Relaxed structures from a DFT study of B on C's site at the stacking fault (4,1) on (0001) in SiC (P63mc); 4H polytype

They can include metastable forms, forms that only their symmetry keeps from distorting, and reference structures, such as a clean host or a free molecule. Many lattices were held, and may come from another functional. Learned potentials proposed many of the starting structures, and made any amorphous part.

A periodic cell with the fault and a point defect at one site (1 B, 107 C and 108 Si atoms, charge -1), relaxed in r2SCAN:
216
Lattice="9.2277 -5.3276 0 0 10.6552 0 0 0 22.6585" pbc="T T T"
Si 4.614 -2.664 0.001
Si 7.69 -2.664 0.001
Si 0 0 0.001
Si 3.076 0 0.001
Si 6.152 0 0.001
Si 1.538 2.664 0.001
Si 4.614 2.664 0.001
Si 7.69 2.664 0.001
Si 0 5.327 0.002
Si 3.076 5.327 0.001
Si 6.152 5.328 0.001
Si 1.538 7.992 0.001
C 4.613 -2.664 1.893
C 7.689 -2.664 1.893
C 0 0 1.893
C 3.076 0 1.893
C 6.151 0 1.892
C 1.538 2.663 1.893
C 4.614 2.663 1.893
C 7.69 2.663 1.894
C 0 5.327 1.894
C 3.075 5.327 1.892
C 6.151 5.327 1.894
C 1.538 7.991 1.893
Si 6.151 -3.552 2.519
Si 1.538 -0.888 2.519
Si 4.614 -0.888 2.519
Si 7.689 -0.888 2.519
Si 0 1.776 2.519
Si 3.076 1.776 2.52
Si 6.151 1.775 2.519
Si 1.538 4.44 2.519
Si 4.613 4.44 2.519
Si 7.689 4.439 2.519
Si 0 7.103 2.52
Si 3.075 7.103 2.519
C 6.15 -3.552 4.403
C 1.538 -0.889 4.402
C 4.614 -0.888 4.402
C 7.688 -0.888 4.401
C -0.001 1.776 4.402
C 3.075 1.776 4.403
C 6.151 1.774 4.402
C 1.538 4.44 4.402
C 4.612 4.439 4.402
C 7.688 4.439 4.402
C -0.001 7.103 4.403
C 3.075 7.102 4.402
Si 7.688 -4.44 5.038
Si 3.078 -1.778 5.035
Si 6.152 -1.776 5.039
Si 1.538 0.888 5.038
Si 4.613 0.887 5.039
Si 7.689 0.888 5.039
Si 6.149 3.55 5.035
Si -0.001 3.554 5.036
Si 3.075 3.551 5.04
Si 1.537 6.216 5.039
Si 4.613 6.215 5.039
Si -0.001 8.879 5.038
C 7.689 -4.44 6.923
C 3.081 -1.779 6.919
C 6.153 -1.777 6.928
C 9.227 -1.77 6.919
C 1.537 0.888 6.923
C 4.612 0.886 6.928
C 7.688 0.889 6.928
C 6.145 3.548 6.918
C 3.073 3.551 6.928
C 1.538 6.217 6.928
C 4.614 6.214 6.928
C -0.001 8.879 6.923
Si 6.153 -3.554 7.56
Si 9.227 -3.545 7.551
Si 1.543 -0.892 7.551
Si 4.614 -0.89 7.558
Si 7.69 -0.887 7.558
Si 3.072 1.774 7.56
Si 6.149 1.776 7.558
Si 9.227 1.778 7.559
Si 1.536 4.441 7.558
Si 4.612 4.437 7.558
Si 7.682 4.435 7.551
Si 3.077 7.103 7.558
C 6.153 -3.553 9.442
C 1.551 -0.896 9.414
C 4.615 -0.889 9.44
C 7.689 -0.885 9.441
C -0.001 1.791 9.414
C 3.073 1.775 9.443
C 6.149 1.775 9.44
C 1.537 4.442 9.44
C 4.611 4.438 9.441
C 7.676 4.432 9.414
C 0 7.106 9.442
C 3.078 7.102 9.44
Si 4.615 -2.665 10.072
Si 7.694 -2.665 10.074
Si -0.001 0 10.05
Si 3.071 -0.004 10.075
Si 6.151 0 10.072
Si 1.532 2.662 10.074
Si 4.611 2.663 10.072
Si 7.688 2.669 10.074
Si -0.001 5.33 10.072
Si 3.075 5.328 10.072
Si 6.155 5.324 10.074
Si 1.539 7.997 10.074
C 4.612 -2.662 11.959
C 7.672 -2.639 11.96
B 0 0 11.959
C 3.106 0.003 11.96
C 6.152 0.001 11.959
C 7.677 2.637 11.96
C 1.555 2.689 11.96
C 4.615 2.665 11.959
C 0 5.326 11.959
C 3.076 5.328 11.96
C 6.122 5.33 11.96
C 1.55 7.964 11.96
Si 7.672 -4.43 12.589
Si 3.071 -1.773 12.577
Si 6.147 -1.769 12.58
Si 1.555 0.898 12.589
Si 4.622 0.889 12.58
Si 7.687 0.881 12.58
Si 0 3.547 12.577
Si 3.081 3.559 12.58
Si 6.156 3.555 12.578
Si 1.541 6.208 12.58
Si 4.606 6.217 12.58
Si 0 8.86 12.589
C 7.672 -4.429 14.498
C 3.074 -1.775 14.473
C 6.148 -1.774 14.475
C 1.556 0.899 14.498
C 4.618 0.891 14.475
C 7.691 0.884 14.475
C 0.001 3.55 14.473
C 3.081 3.554 14.475
C 6.154 3.553 14.473
C 1.538 6.211 14.475
C 4.611 6.219 14.475
C 0 8.859 14.498
Si 6.148 -3.549 15.109
Si 1.534 -0.885 15.097
Si 4.612 -0.885 15.098
Si 7.689 -0.891 15.098
Si 0 1.771 15.096
Si 3.081 1.779 15.109
Si 6.156 1.777 15.099
Si 1.539 4.437 15.098
Si 4.616 4.443 15.098
Si 7.695 4.443 15.097
Si 0.001 7.099 15.109
Si 3.073 7.104 15.098
C 6.146 -3.548 17.006
C 1.539 -0.888 17
C 4.613 -0.886 16.998
C 7.689 -0.89 16.998
C 0.001 1.777 16.999
C 3.083 1.78 17.006
C 6.154 1.776 16.998
C 1.54 4.438 16.998
C 4.616 4.442 16.998
C 7.69 4.44 17
C 0.001 7.096 17.006
C 3.074 7.104 16.998
Si 7.689 -4.439 17.62
Si 3.075 -1.775 17.622
Si 6.15 -1.775 17.624
Si 1.54 0.889 17.62
Si 4.616 0.89 17.625
Si 7.691 0.886 17.624
Si 0.001 3.55 17.622
Si 3.079 3.553 17.624
Si 6.154 3.553 17.622
Si 1.538 6.213 17.624
Si 4.613 6.217 17.624
Si 0.001 8.878 17.621
C 7.69 -4.439 19.519
C 3.077 -1.776 19.519
C 6.152 -1.775 19.521
C 1.539 0.888 19.519
C 4.616 0.888 19.521
C 7.689 0.887 19.521
C 0 3.552 19.519
C 3.077 3.553 19.521
C 6.152 3.552 19.519
C 1.539 6.215 19.521
C 4.613 6.215 19.521
C 0.001 8.879 19.519
Si 6.152 -3.552 20.14
Si 1.539 -0.887 20.139
Si 4.614 -0.888 20.141
Si 7.69 -0.888 20.141
Si 0.001 1.776 20.139
Si 3.076 1.776 20.14
Si 6.153 1.776 20.142
Si 1.538 4.44 20.141
Si 4.614 4.44 20.141
Si 7.69 4.44 20.14
Si 0 7.104 20.14
Si 3.076 7.104 20.141
C 6.152 -3.552 22.029
C 1.538 -0.888 22.029
C 4.614 -0.888 22.03
C 7.69 -0.888 22.029
C 0 1.776 22.029
C 3.076 1.776 22.029
C 6.152 1.776 22.03
C 1.538 4.439 22.029
C 4.614 4.44 22.029
C 7.69 4.44 22.029
C 0 7.103 22.029
C 3.076 7.104 22.03

A periodic cell with the fault and a point defect at one site (1 B, 107 C and 108 Si atoms, charge -1), relaxed in r2SCAN:
216
Lattice="9.2277 -5.3276 0 0 10.6552 0 0 0 22.6585" pbc="T T T"
Si 4.614 -2.664 0.001
Si 7.691 -2.664 0
Si 0.001 0 -0.001
Si 3.076 0 -0.001
Si 6.152 0 0.001
Si 1.539 2.663 -0.001
Si 4.614 2.663 0
Si 7.69 2.663 0.001
Si 0 5.327 0.001
Si 3.076 5.327 0.001
Si 6.152 5.327 0.001
Si 1.538 7.991 0
C 4.614 -2.665 1.896
C 7.69 -2.664 1.895
C 0 -0.001 1.895
C 3.076 -0.001 1.895
C 6.152 0 1.896
C 1.538 2.663 1.895
C 4.614 2.663 1.895
C 7.69 2.663 1.896
C 0 5.327 1.896
C 3.076 5.327 1.896
C 6.152 5.327 1.896
C 1.538 7.991 1.895
Si 6.152 -3.552 2.518
Si 1.538 -0.888 2.518
Si 4.614 -0.889 2.518
Si 7.69 -0.889 2.518
Si 0.001 1.775 2.518
Si 3.076 1.775 2.518
Si 6.152 1.775 2.518
Si 1.538 4.439 2.518
Si 4.614 4.439 2.518
Si 7.69 4.439 2.518
Si 0 7.103 2.518
Si 3.076 7.103 2.518
C 6.152 -3.553 4.404
C 1.538 -0.889 4.404
C 4.614 -0.889 4.404
C 7.69 -0.888 4.404
C 0 1.775 4.404
C 3.076 1.775 4.404
C 6.152 1.775 4.404
C 1.538 4.439 4.404
C 4.614 4.439 4.404
C 7.69 4.439 4.404
C 0 7.103 4.404
C 3.076 7.103 4.404
Si 7.69 -4.44 5.037
Si 3.076 -1.777 5.037
Si 6.153 -1.777 5.037
Si 1.538 0.887 5.037
Si 4.614 0.887 5.037
Si 7.69 0.887 5.038
Si 0 3.551 5.037
Si 3.076 3.551 5.037
Si 6.151 3.551 5.037
Si 1.538 6.216 5.037
Si 4.614 6.215 5.038
Si 0 8.879 5.037
C 3.077 -1.776 6.926
C 6.154 -1.778 6.926
C 1.538 0.887 6.927
C 4.614 0.887 6.926
C 7.69 0.887 6.929
C 6.15 3.55 6.926
C 0.001 3.552 6.926
C 3.076 3.552 6.926
C 1.538 6.217 6.926
C 4.614 6.215 6.929
C 7.69 6.214 6.926
C 0 8.879 6.926
Si 6.153 -3.553 7.557
Si 1.538 -0.889 7.556
Si 4.617 -0.89 7.553
Si 7.691 -0.889 7.557
Si 0 1.775 7.556
Si 3.076 1.775 7.556
Si 6.151 1.775 7.557
Si 1.538 4.442 7.553
Si 4.613 4.438 7.557
Si 7.687 4.437 7.553
Si 0 7.104 7.557
Si 3.076 7.104 7.557
C 6.153 -3.553 9.44
C 1.538 -0.889 9.436
C 4.62 -0.891 9.431
C 7.692 -0.889 9.44
C 0 1.776 9.435
C 3.077 1.776 9.436
C 6.151 1.774 9.44
C 1.538 4.445 9.431
C 4.613 4.439 9.44
C 7.685 4.436 9.431
C 0 7.105 9.44
C 3.077 7.105 9.44
Si 4.616 -2.664 10.072
Si 7.693 -2.666 10.074
Si 3.083 -0.004 10.065
Si 6.153 -0.002 10.072
Si 1.538 2.67 10.065
Si 4.612 2.662 10.074
Si 7.688 2.664 10.072
Si 0.002 5.328 10.072
Si 3.075 5.328 10.072
Si 6.152 5.325 10.072
Si 9.222 5.324 10.065
Si 1.538 7.994 10.074
C 3.09 -0.008 11.929
C 1.539 2.679 11.929
C 9.215 5.32 11.929
C 4.617 -2.665 11.955
C 7.692 -2.665 11.958
C 6.154 -0.002 11.955
C 4.613 2.663 11.958
C 7.688 2.663 11.955
C 0.001 5.33 11.955
C 3.076 5.33 11.955
C 6.15 5.326 11.955
C 1.538 7.993 11.958
Si 3.078 -1.771 12.588
Si 6.154 -1.777 12.587
Si 1.539 0.888 12.564
Si 4.611 0.884 12.588
Si 7.69 0.888 12.585
Si 0.006 3.55 12.588
Si 3.071 3.55 12.588
Si 6.151 3.551 12.587
Si 9.227 3.557 12.588
Si 1.539 6.217 12.587
Si 4.614 6.215 12.585
Si 7.694 6.211 12.588
C 6.15 -1.775 14.474
C 9.211 -1.751 14.474
B 1.539 0.888 14.473
C 4.645 0.89 14.474
C 7.69 0.888 14.471
C 9.215 3.524 14.474
C 3.094 3.577 14.474
C 6.155 3.553 14.474
C 1.539 6.213 14.474
C 4.614 6.216 14.471
C 7.66 6.218 14.474
C 3.09 8.852 14.474
Si 9.21 -3.541 15.106
Si 4.609 -0.885 15.098
Si 7.686 -0.881 15.098
Si 3.095 1.786 15.106
Si 6.162 1.776 15.098
Si 9.224 1.768 15.098
Si 1.539 4.433 15.098
Si 4.619 4.447 15.098
Si 7.696 4.443 15.098
Si 3.081 7.096 15.098
Si 6.144 7.104 15.098
Si 1.539 9.746 15.106
C 6.148 -3.55 16.997
C 9.211 -3.542 17.019
C 4.612 -0.886 16.999
C 7.687 -0.885 16.997
C 3.094 1.786 17.019
C 6.157 1.777 16.997
C 1.539 4.436 16.999
C 4.618 4.442 16.997
C 7.693 4.441 16.999
C 0 7.099 16.997
C 3.077 7.099 16.997
C 1.539 9.747 17.019
Si 7.689 -4.436 17.626
Si 6.15 -1.774 17.62
Si 9.224 -1.777 17.626
Si 1.539 0.888 17.6
Si 4.616 0.892 17.626
Si 7.69 0.888 17.622
Si 3.081 3.551 17.626
Si 6.155 3.553 17.62
Si 1.539 6.212 17.62
Si 4.615 6.216 17.622
Si 0.003 8.876 17.626
Si 3.074 8.876 17.626
C 3.08 -1.778 19.525
C 6.153 -1.777 19.52
C 1.539 0.888 19.514
C 4.618 0.886 19.525
C 7.69 0.888 19.521
C 9.225 3.549 19.525
C 0.001 3.556 19.525
C 3.077 3.556 19.525
C 6.152 3.551 19.52
C 1.539 6.216 19.52
C 4.615 6.215 19.521
C 7.687 6.213 19.525
Si 6.152 -3.553 20.141
Si 1.539 -0.886 20.135
Si 4.616 -0.889 20.142
Si 7.691 -0.888 20.141
Si 0.002 1.775 20.135
Si 3.075 1.775 20.135
Si 6.153 1.775 20.141
Si 1.539 4.441 20.142
Si 4.614 4.44 20.141
Si 7.689 4.439 20.142
Si 0 7.103 20.141
Si 3.077 7.103 20.141
C 6.152 -3.552 22.032
C 1.539 -0.888 22.029
C 4.615 -0.889 22.032
C 7.69 -0.888 22.032
C 0.001 1.775 22.029
C 3.076 1.775 22.029
C 6.153 1.776 22.032
C 1.538 4.44 22.032
C 4.615 4.44 22.032
C 7.69 4.439 22.032
C 0 7.102 22.032
C 3.076 7.102 22.032

A periodic cell with the fault and a point defect at one site (1 B, 107 C and 108 Si atoms, charge -1), relaxed in r2SCAN:
216
Lattice="9.2277 -5.3276 0 0 10.6552 0 0 0 22.6585" pbc="T T T"
Si 7.689 -2.664 0
Si 0 0 0.001
Si 3.076 0 0.001
Si 6.152 0 0.001
Si 1.538 2.664 0.001
Si 4.614 2.664 0.001
Si 7.69 2.664 0
Si -0.001 5.328 0
Si 3.076 5.327 0.001
Si 6.152 5.328 0
Si 1.538 7.99 0
Si 4.614 7.99 0
C 7.688 -2.663 1.889
C 0 0 1.891
C 3.076 -0.001 1.89
C 6.151 0 1.891
C 9.226 0 1.889
C 1.537 2.664 1.89
C 4.614 2.664 1.889
C 7.691 2.664 1.889
C 3.076 5.327 1.891
C 6.153 5.328 1.889
C 1.538 7.99 1.889
C 4.614 7.99 1.889
Si 6.152 -3.552 2.52
Si 9.226 -3.551 2.518
Si 4.613 -0.89 2.518
Si 7.689 -0.888 2.52
Si 3.076 1.776 2.519
Si 6.153 1.777 2.518
Si 1.536 4.44 2.518
Si 4.616 4.44 2.517
Si 7.69 4.44 2.52
Si 0 7.103 2.519
Si 3.076 7.102 2.52
Si 1.538 9.765 2.518
C 6.152 -3.552 4.402
C 9.224 -3.55 4.396
C 4.614 -0.892 4.396
C 7.689 -0.888 4.402
C 3.076 1.776 4.398
C 6.155 1.777 4.396
C 1.535 4.441 4.396
C 4.617 4.441 4.396
C 7.69 4.439 4.402
C 0 7.103 4.402
C 3.076 7.103 4.402
C 1.538 9.763 4.396
Si 7.69 -4.44 5.039
Si 3.076 -1.775 5.039
Si 6.151 -1.776 5.039
Si 1.533 0.885 5.031
Si 4.619 0.885 5.031
Si 7.69 0.888 5.039
Si 0.001 3.551 5.039
Si 3.076 3.557 5.031
Si 6.151 3.551 5.039
Si 1.538 6.215 5.039
Si 4.614 6.215 5.039
Si 0 8.879 5.039
C 3.076 -1.775 6.928
C 6.153 -1.777 6.927
C 1.525 0.88 6.902
C 4.627 0.88 6.902
C 7.691 0.887 6.927
C 0.001 3.551 6.928
C 3.076 3.566 6.902
C 6.151 3.551 6.928
C 9.226 3.55 6.927
C 1.537 6.217 6.927
C 4.614 6.217 6.927
C 7.688 6.215 6.927
Si 3.076 1.776 7.538
Si 6.152 -3.552 7.558
Si 1.537 -0.883 7.559
Si 4.614 -0.883 7.559
Si 7.69 -0.889 7.557
Si 0.004 1.773 7.559
Si 6.148 1.773 7.559
Si 1.542 4.438 7.559
Si 4.609 4.437 7.559
Si 7.689 4.439 7.557
Si 0 7.103 7.558
Si 3.076 7.104 7.557
C 6.152 -3.552 9.444
C 9.198 -3.549 9.444
C 4.626 -0.915 9.444
C 7.688 -0.887 9.443
B 3.076 1.776 9.446
C 6.182 1.779 9.444
C 7.692 4.441 9.443
C 1.52 4.464 9.444
C 4.631 4.464 9.444
C 0 7.103 9.444
C 3.076 7.101 9.443
C 1.526 9.74 9.444
Si 7.682 -2.663 10.065
Si 0.005 0.003 10.062
Si 3.076 -0.02 10.076
Si 6.146 0.003 10.062
Si 9.222 0.006 10.065
Si 1.52 2.674 10.076
Si 4.631 2.674 10.076
Si 7.698 2.665 10.065
Si 3.076 5.321 10.062
Si 6.157 5.334 10.065
Si 1.535 7.984 10.065
Si 4.617 7.984 10.065
C 7.686 -2.661 11.961
C 0.003 0.002 11.958
C 3.076 -0.021 11.985
C 6.15 0.001 11.958
C 9.223 0.002 11.961
C 1.52 2.674 11.985
C 4.632 2.674 11.985
C 7.693 2.667 11.961
C 3.076 5.325 11.958
C 6.156 5.329 11.961
C 1.539 7.987 11.961
C 4.613 7.987 11.961
Si 7.693 -4.437 12.579
Si 6.148 -1.775 12.579
Si 9.223 -1.773 12.59
Si 1.543 0.891 12.578
Si 4.609 0.891 12.578
Si 7.687 0.89 12.579
Si 3.076 3.546 12.578
Si 6.156 3.555 12.59
Si 1.537 6.212 12.579
Si 4.614 6.212 12.579
Si 0.003 8.881 12.579
Si 3.076 8.874 12.59
C 7.691 -4.438 14.473
C 6.15 -1.775 14.474
C 9.221 -1.772 14.483
C 1.538 0.888 14.476
C 4.615 0.888 14.476
C 7.688 0.889 14.474
C 3.076 3.553 14.476
C 6.159 3.556 14.482
C 1.538 6.214 14.474
C 4.614 6.214 14.474
C 0.002 8.88 14.474
C 3.076 8.872 14.483
Si 6.152 -3.552 15.098
Si 1.54 -0.888 15.1
Si 4.612 -0.888 15.1
Si 7.686 -0.886 15.103
Si 0.001 1.777 15.1
Si 3.076 1.776 15.099
Si 6.151 1.778 15.1
Si 1.537 4.438 15.1
Si 4.615 4.438 15.1
Si 7.693 4.442 15.103
Si 0 7.104 15.098
Si 3.076 7.1 15.103
C 6.152 -3.552 16.995
C 1.538 -0.888 16.997
C 4.614 -0.888 16.997
C 7.688 -0.887 16.998
C 0 1.776 16.997
C 3.076 1.776 16.997
C 6.152 1.776 16.997
C 1.537 4.439 16.997
C 4.614 4.44 16.997
C 7.692 4.441 16.998
C 0 7.103 16.996
C 3.076 7.101 16.999
Si 7.69 -4.439 17.623
Si 3.076 -1.777 17.622
Si 6.151 -1.776 17.623
Si 1.538 0.888 17.622
Si 4.614 0.888 17.623
Si 7.689 0.889 17.623
Si -0.001 3.552 17.622
Si 3.076 3.552 17.622
Si 6.153 3.552 17.622
Si 1.538 6.215 17.623
Si 4.614 6.215 17.623
Si 0.001 8.879 17.623
C 7.69 -4.44 19.517
C 3.076 -1.776 19.517
C 6.151 -1.776 19.517
C 1.538 0.888 19.517
C 4.614 0.888 19.517
C 7.69 0.888 19.517
C 0 3.552 19.517
C 3.076 3.552 19.517
C 6.152 3.552 19.517
C 1.537 6.215 19.517
C 4.614 6.215 19.517
C 0 8.879 19.517
Si 6.152 -3.552 20.141
Si 1.538 -0.888 20.141
Si 4.614 -0.888 20.141
Si 7.689 -0.888 20.14
Si 0 1.776 20.141
Si 3.076 1.776 20.141
Si 6.152 1.776 20.141
Si 1.538 4.439 20.141
Si 4.614 4.439 20.141
Si 7.69 4.44 20.14
Si 0 7.103 20.141
Si 3.076 7.103 20.14
C 6.152 -3.552 22.026
C 1.538 -0.888 22.026
C 4.614 -0.888 22.026
C 7.689 -0.888 22.026
C 0 1.776 22.026
C 3.076 1.776 22.026
C 6.152 1.776 22.026
C 1.538 4.439 22.026
C 4.614 4.439 22.026
C 7.69 4.44 22.026
C 0 7.103 22.026
C 3.076 7.103 22.026

A periodic cell with the fault and a point defect at one site (1 B, 107 C and 108 Si atoms, charge -1), relaxed in r2SCAN:
216
Lattice="9.2277 -5.3276 0 0 10.6552 0 0 0 22.6585" pbc="T T T"
Si 7.689 -2.663 0.002
Si 0 -0.001 0
Si 6.152 0 0
Si 9.227 0 0.002
Si 7.691 2.664 0.002
Si 3.076 5.327 0
Si 6.153 5.327 0.002
Si 1.539 7.99 0.002
Si 4.614 7.99 0.002
C 7.689 -2.663 1.899
C 0 0 1.897
C 3.076 0 1.896
C 6.152 0 1.897
C 1.538 2.664 1.896
C 4.614 2.664 1.896
C 7.691 2.665 1.899
C -0.001 5.328 1.899
C 3.076 5.328 1.897
C 6.154 5.328 1.898
C 1.539 7.99 1.899
C 4.614 7.99 1.899
Si 6.152 -3.552 2.519
Si 1.539 -0.888 2.516
Si 4.614 -0.888 2.516
Si 7.689 -0.888 2.519
Si 0.001 1.776 2.517
Si 3.076 1.776 2.516
Si 6.152 1.776 2.517
Si 1.538 4.439 2.517
Si 4.615 4.439 2.516
Si 7.691 4.44 2.519
Si 0.001 7.103 2.519
Si 3.076 7.102 2.519
C 6.152 -3.552 4.407
C 1.538 -0.888 4.406
C 4.614 -0.888 4.405
C 7.69 -0.888 4.407
C 0 1.776 4.406
C 3.076 1.776 4.405
C 6.152 1.776 4.406
C 1.538 4.44 4.406
C 4.614 4.439 4.405
C 7.691 4.44 4.407
C 0.001 7.103 4.407
C 3.076 7.103 4.407
Si 7.69 -4.44 5.037
Si 3.076 -1.776 5.036
Si 6.152 -1.776 5.037
Si 1.538 0.888 5.036
Si 4.614 0.888 5.036
Si 7.69 0.888 5.037
Si 0.001 3.552 5.036
Si 3.076 3.552 5.036
Si 6.152 3.551 5.036
Si 1.538 6.215 5.037
Si 4.614 6.215 5.037
Si 0.001 8.879 5.037
C 7.69 -4.44 6.929
C 3.076 -1.776 6.928
C 6.152 -1.776 6.929
C 1.538 0.887 6.928
C 4.614 0.888 6.928
C 7.69 0.887 6.929
C 0.001 3.551 6.928
C 3.076 3.552 6.928
C 6.152 3.551 6.928
C 1.538 6.216 6.929
C 4.614 6.215 6.929
C 0 8.879 6.929
Si 6.152 -3.552 7.556
Si 1.538 -0.888 7.555
Si 4.614 -0.888 7.554
Si 7.691 -0.889 7.554
Si 0 1.775 7.554
Si 3.076 1.776 7.554
Si 6.152 1.775 7.554
Si 1.538 4.439 7.555
Si 4.614 4.439 7.555
Si 7.689 4.438 7.555
Si 0 7.103 7.556
Si 3.076 7.105 7.554
C 6.152 -3.552 9.441
C 1.538 -0.888 9.438
C 4.615 -0.888 9.438
C 7.692 -0.89 9.437
C 0 1.774 9.438
C 3.076 1.775 9.437
C 6.152 1.775 9.438
C 1.539 4.439 9.438
C 4.613 4.44 9.438
C 7.687 4.438 9.438
C 0 7.103 9.441
C 3.076 7.106 9.437
Si 4.614 -2.663 10.071
Si 7.691 -2.665 10.071
Si 3.076 -0.001 10.068
Si 6.155 -0.002 10.066
Si 1.538 2.663 10.069
Si 4.614 2.663 10.068
Si 7.689 2.662 10.071
Si 0.001 5.326 10.071
Si 3.076 5.331 10.066
Si 6.151 5.326 10.071
Si 9.225 5.325 10.067
Si 1.538 7.992 10.071
C 3.076 -0.001 11.948
C 6.158 -0.004 11.944
C 1.538 2.663 11.948
C 4.614 2.663 11.948
C 3.076 5.333 11.944
C 9.222 5.323 11.944
C 4.614 -2.663 11.955
C 7.692 -2.666 11.955
C 7.688 2.662 11.955
C 0.002 5.326 11.955
C 6.15 5.326 11.955
C 1.538 7.993 11.955
Si 3.076 -1.773 12.587
Si 6.154 -1.776 12.585
Si 1.532 0.883 12.577
Si 4.62 0.884 12.576
Si 7.691 0.885 12.585
Si 0.003 3.549 12.587
Si 6.149 3.549 12.588
Si 3.076 3.558 12.576
Si 9.226 3.551 12.585
Si 1.54 6.216 12.585
Si 4.612 6.216 12.585
Si 7.689 6.212 12.585
C 1.525 0.879 14.439
C 4.627 0.879 14.439
C 3.076 3.566 14.439
C 3.076 -1.773 14.471
C 6.155 -1.778 14.468
C 7.692 0.884 14.468
C 0.003 3.549 14.471
C 6.149 3.549 14.471
C 9.225 3.55 14.468
C 1.539 6.217 14.468
C 4.613 6.217 14.468
C 7.687 6.212 14.468
Si 1.534 -0.882 15.106
Si 4.617 -0.882 15.106
Si 7.693 -0.891 15.105
Si 0.004 1.768 15.106
Si 3.076 1.775 15.081
Si 6.147 1.768 15.105
Si 1.546 4.438 15.106
Si 4.606 4.438 15.106
Si 7.686 4.436 15.105
Si 0 7.102 15.103
Si 3.076 7.107 15.105
Si 6.152 7.102 15.103
C 6.152 -3.553 16.994
C 9.198 -3.559 16.996
C 4.634 -0.912 16.996
C 7.694 -0.891 16.997
B 3.076 1.775 16.999
C 6.182 1.769 16.996
C 7.685 4.436 16.997
C 1.528 4.467 16.996
C 4.624 4.467 16.996
C 0 7.103 16.994
C 3.076 7.107 16.996
C 1.518 9.744 16.996
Si 3.076 -1.767 17.618
Si 6.158 -1.784 17.621
Si 1.521 0.877 17.633
Si 4.631 0.877 17.633
Si 7.7 0.885 17.621
Si 0.009 3.546 17.618
Si 6.143 3.546 17.618
Si 9.221 3.544 17.62
Si 3.076 3.57 17.633
Si 1.535 6.224 17.62
Si 4.617 6.224 17.62
Si 7.68 6.213 17.62
C 3.076 -1.773 19.52
C 6.156 -1.78 19.52
C 1.52 0.877 19.543
C 4.632 0.877 19.543
C 7.695 0.885 19.52
C 0.004 3.549 19.52
C 6.148 3.549 19.52
C 9.224 3.548 19.52
C 3.076 3.572 19.543
C 1.537 6.219 19.52
C 4.615 6.22 19.52
C 7.685 6.213 19.52
Si 6.152 -3.553 20.14
Si 9.226 -3.557 20.143
Si 4.619 -0.889 20.143
Si 7.693 -0.891 20.137
Si 3.076 1.775 20.119
Si 6.154 1.771 20.143
Si 1.541 4.443 20.143
Si 4.611 4.443 20.143
Si 7.686 4.437 20.137
Si 0 7.103 20.14
Si 3.076 7.106 20.137
Si 1.533 9.767 20.143
C 6.152 -3.552 22.034
C 9.224 -3.551 22.037
C 4.615 -0.893 22.037
C 7.69 -0.888 22.031
C 3.076 1.776 22.027
C 6.156 1.777 22.037
C 1.535 4.442 22.036
C 4.617 4.442 22.036
C 7.69 4.439 22.031
C 0 7.103 22.033
C 3.076 7.103 22.031
C 1.538 9.763 22.037
Si 3.076 0.001 22.655
Si 1.539 2.663 22.655
Si 4.613 2.663 22.655
